Relaxed surfaces of Pd4MnI (I4/mmm)

Miller indices refer to the conventional cell with roughly a = 4.0 Å, c = 28.8 Å. A slab's termination, or an adsorbate's site, needn't be the most stable one. Unless it was free, the lattice is the bulk crystal's, which may come from another functional.

A (001) slab with H added as an adsorbate (HI4Mn4Pd16, net moment 17.6 μB), relaxed in RPBE with the first 18 atoms held:
25
Lattice="3.9735 3.9735 0 -3.9735 3.9735 0 0 0 26.0152" pbc="T T F"
I 0 0 5.788
I 0 3.973 5.788
Pd 0 1.987 7.825
Pd -1.987 3.973 7.825
Pd 1.987 3.973 7.825
Pd 0 5.96 7.825
Mn 0 0 9.757
Pd -1.987 1.987 9.818
Pd 1.987 1.987 9.818
Mn 0 3.973 9.757
Pd 0 1.987 11.758
Pd -1.987 3.973 11.758
Pd 1.987 3.973 11.758
Pd 0 5.96 11.758
Pd -1.987 1.987 13.697
Pd 1.987 1.987 13.697
Mn 0 0 13.758
Mn 0 3.973 13.758
H -1.979 1.987 15.584
Pd 0.006 1.987 15.727
Pd -1.987 3.98 15.727
Pd 1.986 3.967 15.727
Pd -0.006 5.96 15.726
I -3.973 3.973 17.79
I 0.001 3.974 17.79
